Relaxed structures: Fm-3m TaC(100) on R-3m PtCoO2(11-20)

6 cells of TaC(100) on 2 of PtCoO2(11-20), with [01-1] along [1-10-1]; the film is strained by +1.5% and −4.2% in the plane and +0.5% along its normal. The learned potential PET-MAD placed the film on the substrate, for up to three pairs of terminations. DFT then relaxed up to 6 Å on each side of the interface, with the rest of the substrate held and the rest of the film rigid, and the same atoms of each slab alone.

The slab of R-3m PtCoO2(11-20) alone (18 Co, 36 O and 18 Pt atoms), relaxed in r2SCAN+rVV10:
72
Lattice="1.6255 5.9398 0 -9.7527 0 0 0 0 25.6" pbc="T T F"
O -6.427 1.012 7.226
O -1.551 1.012 7.226
O -6.577 4.928 7.23
O -1.701 4.928 7.23
Co -4.877 0.002 7.272
Co 0 0.002 7.272
Pt -6.5 2.97 7.398
Pt -1.624 2.97 7.398
Co -5.689 5.939 8.534
Co -0.813 5.939 8.534
O -8.911 0.983 8.588
O -4.034 0.983 8.588
Pt -8.938 2.97 8.574
Pt -4.062 2.97 8.574
O -4.092 4.956 8.589
O 0.785 4.956 8.589
Co -4.876 0 9.998
Co 0 0 9.998
O -6.5 0.965 10
O -1.624 0.965 10
O -6.503 4.975 10.001
O -1.626 4.975 10.001
Pt -6.5 2.97 10.059
Pt -1.624 2.97 10.059
Co -7.315 0 11.393
Co -2.438 0 11.393
O -8.94 0.964 11.398
O -4.063 0.964 11.398
Pt -4.063 2.97 11.422
Pt 0.813 2.97 11.422
O -4.063 4.976 11.398
O 0.814 4.976 11.398
Co -4.876 0 12.797
Co 0 0 12.797
O -6.502 0.971 12.797
O -1.625 0.971 12.797
Pt -6.502 2.97 12.797
Pt -1.625 2.97 12.797
O -6.502 4.969 12.797
O -1.625 4.969 12.797
Co -7.315 0 14.213
Co -2.438 0 14.213
O -8.94 0.97 14.209
O -4.064 0.97 14.209
Pt -4.064 2.97 14.212
Pt 0.813 2.97 14.212
O -4.063 4.97 14.209
O 0.813 4.97 14.209
Pt -6.502 2.97 15.539
Pt -1.626 2.97 15.539
Co -4.876 0 15.612
Co 0 0 15.612
O -6.499 0.969 15.603
O -1.623 0.969 15.603
O -6.504 4.971 15.603
O -1.628 4.971 15.603
O -8.924 0.978 17.029
O -4.047 0.978 17.029
O -4.08 4.962 17.029
O 0.796 4.962 17.029
Co -7.314 0 17.085
Co -2.438 0 17.085
Pt -4.064 2.97 17.057
Pt 0.812 2.97 17.057
Pt -6.502 2.97 18.233
Pt -1.626 2.97 18.233
Co -4.876 0 18.347
Co 0 0 18.348
O -6.439 0.997 18.409
O -1.563 0.997 18.409
O -6.564 4.943 18.409
O -1.688 4.943 18.409

The strained slab of Fm-3m TaC(100) alone (36 C and 36 Ta atoms), relaxed in r2SCAN+rVV10:
72
Lattice="1.6255 5.9398 0 -9.7527 0 0 0 0 25.6" pbc="T T F"
C -0.542 0.971 7.134
C -3.522 1.961 7.134
C -6.502 2.951 7.134
C 0.271 3.941 7.134
C -2.709 4.931 7.134
C -5.689 5.921 7.134
Ta -5.418 0.971 7.355
Ta -8.398 1.961 7.355
Ta -1.626 2.951 7.355
Ta -4.606 3.941 7.355
Ta -7.586 4.931 7.355
Ta -0.813 5.921 7.355
C -5.418 0.97 9.429
C -8.398 1.96 9.429
C -1.625 2.95 9.429
C -4.606 3.94 9.429
C -7.585 4.93 9.429
C -0.813 5.92 9.429
Ta -0.542 0.971 9.502
Ta -3.522 1.961 9.502
Ta -6.502 2.951 9.502
Ta 0.271 3.941 9.502
Ta -2.709 4.931 9.502
Ta -5.689 5.921 9.502
Ta -5.418 0.972 11.648
Ta -8.398 1.962 11.648
Ta -1.626 2.952 11.648
Ta -4.606 3.942 11.648
Ta -7.586 4.932 11.648
Ta -0.813 5.922 11.648
C -0.542 0.973 11.712
C -3.522 1.963 11.712
C -6.502 2.953 11.712
C 0.271 3.943 11.712
C -2.709 4.933 11.712
C -5.689 5.923 11.712
C -5.418 0.97 13.918
Ta -0.541 0.97 13.918
C -8.398 1.96 13.918
Ta -3.522 1.96 13.918
Ta -6.502 2.95 13.918
C -1.625 2.95 13.918
C -4.605 3.94 13.918
Ta 0.271 3.94 13.918
C -7.585 4.93 13.918
Ta -2.709 4.93 13.918
Ta -5.689 5.92 13.918
C -0.812 5.92 13.918
Ta -5.419 0.972 16.094
Ta -8.399 1.962 16.094
Ta -1.627 2.952 16.094
Ta -4.607 3.942 16.094
Ta -7.587 4.932 16.094
Ta -0.814 5.922 16.094
C -0.543 0.971 16.176
C -3.523 1.961 16.176
C -6.503 2.951 16.176
C 0.269 3.941 16.176
C -2.711 4.931 16.176
C -5.691 5.921 16.176
Ta -0.541 0.976 18.241
Ta -3.521 1.966 18.241
Ta -6.501 2.956 18.241
Ta 0.272 3.946 18.241
Ta -2.708 4.936 18.241
Ta -5.688 5.926 18.241
C -5.417 0.976 18.479
C -8.397 1.966 18.479
C -1.624 2.955 18.479
C -4.604 3.946 18.479
C -7.584 4.935 18.479
C -0.811 5.925 18.479
